Relaxed crystal structures

Hg2PdF4 (Immm), relaxed in rev-vdW-DF2:
{"group": "Immm", "cell": {"a": 4.594, "b": 5.843, "c": 9.545}, "sites": [["Hg", "4i", 0, 0, 0.3652], ["Pd", "2a", 0, 0, 0], ["F", "8l", 0, 0.2242, 0.1551]]}

K2MgF4 (I4/mmm), relaxed in rev-vdW-DF2:
{"group": "I4/mmm", "cell": {"a": 3.985, "c": 13.18}, "sites": [["K", "4e", 0, 0, 0.352], ["Mg", "2a", 0, 0, 0], ["F", "4c", 0, 0.5, 0], ["F", "4e", 0, 0, 0.1531]]}

K2ZnF4 (I4/mmm), relaxed in rev-vdW-DF2:
{"group": "I4/mmm", "cell": {"a": 4.079, "c": 13.093}, "sites": [["K", "4e", 0, 0, 0.3549], ["Zn", "2a", 0, 0, 0], ["F", "4c", 0, 0.5, 0], ["F", "4e", 0, 0, 0.1558]]}

Li2MgF4 (Cmmm), relaxed in rev-vdW-DF2:
{"group": "Cmmm", "cell": {"a": 5.752, "b": 8.487, "c": 2.982}, "sites": [["Li", "4f", 0.25, 0.25, 0.5], ["Mg", "2a", 0, 0, 0], ["F", "4i", 0, 0.2317, 0], ["F", "4h", 0.2257, 0, 0.5]]}

Li2MgF4 (C2/m), relaxed in rev-vdW-DF2:
{"group": "C2/m", "cell": {"a": 10.715, "b": 3.109, "c": 4.948, "beta": 106.38}, "sites": [["Li", "4i", 0.1612, 0.5, 0.5631], ["Mg", "2a", 0, 0, 0], ["F", "4i", 0.1509, 0, 0.3448], ["F", "4i", 0.074, 0.5, 0.8314]]}

Li2ZnF4 (C2/m), relaxed in rev-vdW-DF2:
{"group": "C2/m", "cell": {"a": 10.777, "b": 3.182, "c": 4.974, "beta": 106.44}, "sites": [["Li", "4i", 0.157, 0.5, 0.5494], ["Zn", "2a", 0, 0, 0], ["F", "4i", 0.1546, 0, 0.3448], ["F", "4i", 0.0706, 0.5, 0.8181]]}

Li2BeF4 (I-42m), relaxed in rev-vdW-DF2:
{"group": "I-42m", "cell": {"a": 4.569, "c": 7.383}, "sites": [["Li", "4d", 0, 0.5, 0.25], ["Be", "2a", 0, 0, 0], ["F", "8i", 0.1969, 0.1969, 0.1231]]}

Li2PdF4 (P-1), relaxed in vdW-DF-cx:
{"group": "P-1", "cell": {"a": 5.211, "b": 4.12, "c": 5.097, "alpha": 77.17, "beta": 107.71, "gamma": 71.14}, "sites": [["Li", "2i", 0.2745, 0.3092, 0.5075], ["Pd", "1a", 0, 0, 0], ["F", "2i", 0.3036, 0.8679, 0.4007], ["F", "2i", 0.1308, 0.3458, 0.8043]]}

Na2MgF4 (C2/m), relaxed in rev-vdW-DF2:
{"group": "C2/m", "cell": {"a": 12.235, "b": 3.237, "c": 5.412, "beta": 111.71}, "sites": [["Na", "4i", 0.1481, 0.5, 0.5576], ["Mg", "2a", 0, 0, 0], ["F", "4i", 0.1561, 0, 0.2844], ["F", "4i", 0.0408, 0.5, 0.8068]]}

Li2CdF4 (C2/m), relaxed in rev-vdW-DF2:
{"group": "C2/m", "cell": {"a": 10.916, "b": 3.416, "c": 5.207, "beta": 104.91}, "sites": [["Li", "4i", 0.1642, 0.5, 0.5558], ["Cd", "2a", 0, 0, 0], ["F", "4i", 0.1537, 0, 0.3825], ["F", "4i", 0.0851, 0.5, 0.8255]]}

Li2ZnF4 (C2/m), relaxed in r2SCAN+rVV10:
{"group": "C2/m", "cell": {"a": 10.55, "b": 3.143, "c": 4.92, "beta": 106.09}, "sites": [["Li", "4i", 0.152, 0.5, 0.5331], ["Zn", "2a", 0, 0, 0], ["F", "4i", 0.1592, 0, 0.3323], ["F", "4i", 0.0634, 0.5, 0.8026]]}

Li2ZnF4 (I-42m), relaxed in rev-vdW-DF2:
{"group": "I-42m", "cell": {"a": 4.383, "c": 9.381}, "sites": [["Li", "4d", 0, 0.5, 0.25], ["Zn", "2a", 0, 0, 0], ["F", "8i", 0.2305, 0.2305, 0.1373]]}

Li2ZnF4 (Cmmm), relaxed in rev-vdW-DF2:
{"group": "Cmmm", "cell": {"a": 5.78, "b": 8.522, "c": 3.021}, "sites": [["Li", "4f", 0.25, 0.25, 0.5], ["Zn", "2a", 0, 0, 0], ["F", "4i", 0, 0.2372, 0], ["F", "4h", 0.2348, 0, 0.5]]}
